Relaxed crystal structures

CaCoTeO5 (C2/c), relaxed in r2SCAN+U:
{"group": "C2/c", "cell": {"a": 6.668, "b": 9.291, "c": 7.411, "beta": 114.45}, "sites": [["Ca", "4e", 0, 0.33, 0.25], ["Co", "4e", 0, 0.6885, 0.25], ["Te", "4a", 0, 0, 0], ["O", "4e", 0, 0.0708, 0.25], ["O", "8f", 0.0969, 0.193, 0.5868], ["O", "8f", 0.198, 0.4559, 0.9194]]}

CoPO4 (Pnma), relaxed in r2SCAN+U:
{"group": "Pnma", "cell": {"a": 9.592, "b": 5.817, "c": 4.8}, "sites": [["Co", "4c", 0.2688, 0.25, 0.9491], ["P", "4c", 0.092, 0.25, 0.3866], ["O", "4c", 0.1218, 0.25, 0.699], ["O", "4c", 0.434, 0.25, 0.1536], ["O", "8d", 0.161, 0.0433, 0.2348]]}

NaCo(CO3)2 (R-3), relaxed in r2SCAN+U:
{"group": "R-3", "cell": {"a": 4.596, "c": 15.893}, "sites": [["Na", "3a", 0, 0, 0], ["Co", "3b", 0, 0, 0.5], ["C", "6c", 0, 0, 0.2341], ["O", "18f", 0.2611, -0.0332, 0.2366]]}

KCo(CO3)2 (R-3), relaxed in r2SCAN+U:
{"group": "R-3", "cell": {"a": 4.645, "c": 18.408}, "sites": [["K", "3a", 0, 0, 0], ["Co", "3b", 0, 0, 0.5], ["C", "6c", 0, 0, 0.224], ["O", "18f", 0.2536, -0.0409, 0.2267]]}

Co7(CO3)(P2O7)3 (P-1), relaxed in r2SCAN+U:
{"group": "P-1", "cell": {"a": 8.934, "b": 8.357, "c": 12.184, "alpha": 70.27, "beta": 78.78, "gamma": 89.98}, "sites": [["Co", "2i", 0.7504, 0.228, 0.1392], ["Co", "2i", 0.3714, 0.1082, 0.4304], ["Co", "2i", 0.8795, 0.9511, 0.7233], ["Co", "2i", 0.5465, 0.8106, 0.0008], ["Co", "2i", 0.0523, 0.6881, 0.2789], ["Co", "2i", 0.6964, 0.5146, 0.5777], ["Co", "2i", 0.1987, 0.3935, 0.8588], ["P", "2i", 0.7096, 0.8188, 0.32], ["P", "2i", 0.4037, 0.8545, 0.2497], ["P", "2i", 0.2853, 0.7161, 0.6039], ["P", "2i", 0.9761, 0.7572, 0.5367], ["P", "2i", 0.8602, 0.5369, 0.8911], ["P", "2i", 0.5454, 0.5708, 0.8267], ["C", "2i", 0.1824, 0.9802, 0.0419], ["O", "2i", 0.5453, 0.7688, 0.3], ["O", "2i", 0.6894, 0.7569, 0.4551], ["O", "2i", 0.4534, 0.9371, 0.1147], ["O", "2i", 0.8197, 0.7132, 0.2661], ["O", "2i", 0.2893, 0.7005, 0.2854], ["O", "2i", 0.7455, 0.0071, 0.264], ["O", "2i", 0.3441, 0.9865, 0.3048], ["O", "2i", 0.1232, 0.7877, 0.5831], ["O", "2i", 0.2627, 0.6429, 0.7399], ["O", "2i", 0.0203, 0.8175, 0.4001], ["O", "2i", 0.3966, 0.874, 0.5524], ["O", "2i", 0.8644, 0.8701, 0.5814], ["O", "2i", 0.3227, 0.586, 0.5448], ["O", "2i", 0.9203, 0.5689, 0.5893], ["O", "2i", 0.6931, 0.4961, 0.8733], ["O", "2i", 0.8386, 0.4719, 0.0268], ["O", "2i", 0.5913, 0.6419, 0.6913], ["O", "2i", 0.9672, 0.4282, 0.8385], ["O", "2i", 0.4351, 0.4117, 0.8727], ["O", "2i", 0.9038, 0.724, 0.8336], ["O", "2i", 0.4861, 0.7071, 0.8795], ["O", "2i", 0.1067, 0.9381, 0.1518], ["O", "2i", 0.2357, 0.1383, 0.9865], ["O", "2i", 0.2078, 0.867, 0.9953]]}

Co8(AsPO7)(P2O7)3 (P1), relaxed in r2SCAN+U:
{"group": "P1", "cell": {"a": 7.044, "b": 8.404, "c": 9.088, "alpha": 89.94, "beta": 113.42, "gamma": 89.71}, "sites": [["Co", "1a", 0.2324, 0.9273, 0.1074], ["Co", "1a", 0.7683, 0.4261, 0.3922], ["Co", "1a", 0.7702, 0.0732, 0.8959], ["Co", "1a", 0.2309, 0.5713, 0.6146], ["Co", "1a", 0.697, 0.4397, 0.82], ["Co", "1a", 0.3109, 0.9466, 0.6894], ["Co", "1a", 0.3013, 0.5592, 0.1788], ["Co", "1a", 0.6966, 0.0662, 0.3139], ["P", "1a", 0.9423, 0.7719, 0.7631], ["P", "1a", 0.0591, 0.2691, 0.7441], ["P", "1a", 0.0634, 0.2318, 0.2441], ["P", "1a", 0.9389, 0.7299, 0.26], ["As", "1a", 0.5304, 0.7778, 0.4677], ["P", "1a", 0.4645, 0.276, 0.0298], ["P", "1a", 0.4661, 0.2261, 0.5336], ["P", "1a", 0.5373, 0.7227, 0.9715], ["O", "1a", 0.7651, 0.8453, 0.6051], ["O", "1a", 0.2488, 0.3332, 0.8987], ["O", "1a", 0.2491, 0.1711, 0.4043], ["O", "1a", 0.7557, 0.6661, 0.1006], ["O", "1a", 0.3687, 0.7668, 0.5613], ["O", "1a", 0.6183, 0.2651, 0.9495], ["O", "1a", 0.618, 0.2359, 0.4521], ["O", "1a", 0.3861, 0.7328, 0.0543], ["O", "1a", 0.1279, 0.7579, 0.7175], ["O", "1a", 0.8819, 0.26, 0.8009], ["O", "1a", 0.8826, 0.2433, 0.2969], ["O", "1a", 0.1235, 0.7409, 0.211], ["O", "1a", 0.978, 0.9017, 0.8893], ["O", "1a", 0.0201, 0.4015, 0.6202], ["O", "1a", 0.026, 0.098, 0.1228], ["O", "1a", 0.9755, 0.5981, 0.3842], ["O", "1a", 0.8736, 0.6162, 0.8053], ["O", "1a", 0.1129, 0.1111, 0.6945], ["O", "1a", 0.1184, 0.3875, 0.1917], ["O", "1a", 0.8763, 0.8863, 0.3066], ["O", "1a", 0.4743, 0.9252, 0.3338], ["O", "1a", 0.517, 0.4077, 0.1539], ["O", "1a", 0.5196, 0.0919, 0.6576], ["O", "1a", 0.4847, 0.5896, 0.8483], ["O", "1a", 0.5541, 0.5995, 0.3943], ["O", "1a", 0.441, 0.114, 0.0968], ["O", "1a", 0.4418, 0.3865, 0.6041], ["O", "1a", 0.5593, 0.8848, 0.9034]]}

Co8(AsPO7)(P2O7)3 (P1), relaxed in r2SCAN+U:
{"group": "P1", "cell": {"a": 9.069, "b": 9.935, "c": 5.414, "alpha": 89.97, "beta": 97.93, "gamma": 90.01}, "sites": [["Co", "1a", 0.45, 0.349, 0.093], ["Co", "1a", 0.9321, 0.3448, 0.0986], ["Co", "1a", 0.0564, 0.8429, 0.4025], ["Co", "1a", 0.5446, 0.8461, 0.4206], ["Co", "1a", 0.0593, 0.671, 0.9057], ["Co", "1a", 0.5454, 0.6632, 0.9213], ["Co", "1a", 0.4457, 0.1609, 0.5828], ["Co", "1a", 0.9201, 0.163, 0.5991], ["As", "1a", 0.1685, 0.3874, 0.663], ["P", "1a", 0.6685, 0.3988, 0.6651], ["P", "1a", 0.3192, 0.899, 0.8409], ["P", "1a", 0.8134, 0.8904, 0.8572], ["P", "1a", 0.3176, 0.6147, 0.341], ["P", "1a", 0.8124, 0.6173, 0.3612], ["P", "1a", 0.1728, 0.1166, 0.1467], ["P", "1a", 0.6688, 0.1095, 0.1607], ["O", "1a", 0.2351, 0.5, 0.4632], ["O", "1a", 0.7439, 0.5211, 0.5491], ["O", "1a", 0.2468, 0.019, -0.0318], ["O", "1a", 0.7456, -0.0101, 0.0387], ["O", "1a", 0.0899, 0.4729, 0.8767], ["O", "1a", 0.5917, 0.4606, 0.8717], ["O", "1a", 0.393, 0.9612, 0.6311], ["O", "1a", 0.8818, 0.9704, 0.6622], ["O", "1a", 0.3915, 0.5492, 0.1333], ["O", "1a", 0.8764, 0.5342, 0.1677], ["O", "1a", 0.1012, 0.0341, 0.3337], ["O", "1a", 0.5946, 0.0465, 0.3698], ["O", "1a", 0.0419, 0.306, 0.466], ["O", "1a", 0.5575, 0.3316, 0.4655], ["O", "1a", 0.4327, 0.831, 0.0351], ["O", "1a", 0.9315, 0.8134, 0.0295], ["O", "1a", 0.4322, 0.6794, 0.5378], ["O", "1a", 0.9334, 0.694, 0.529], ["O", "1a", 0.0571, 0.1947, 0.9691], ["O", "1a", 0.5564, 0.1761, 0.9647], ["O", "1a", 0.3173, 0.2967, 0.7743], ["O", "1a", 0.7952, 0.3046, 0.7675], ["O", "1a", 0.1902, 0.8067, 0.7376], ["O", "1a", 0.6839, 0.802, 0.745], ["O", "1a", 0.1938, 0.7117, 0.2347], ["O", "1a", 0.6834, 0.7064, 0.248], ["O", "1a", 0.2997, 0.206, 0.2667], ["O", "1a", 0.7951, 0.2036, 0.2629]]}
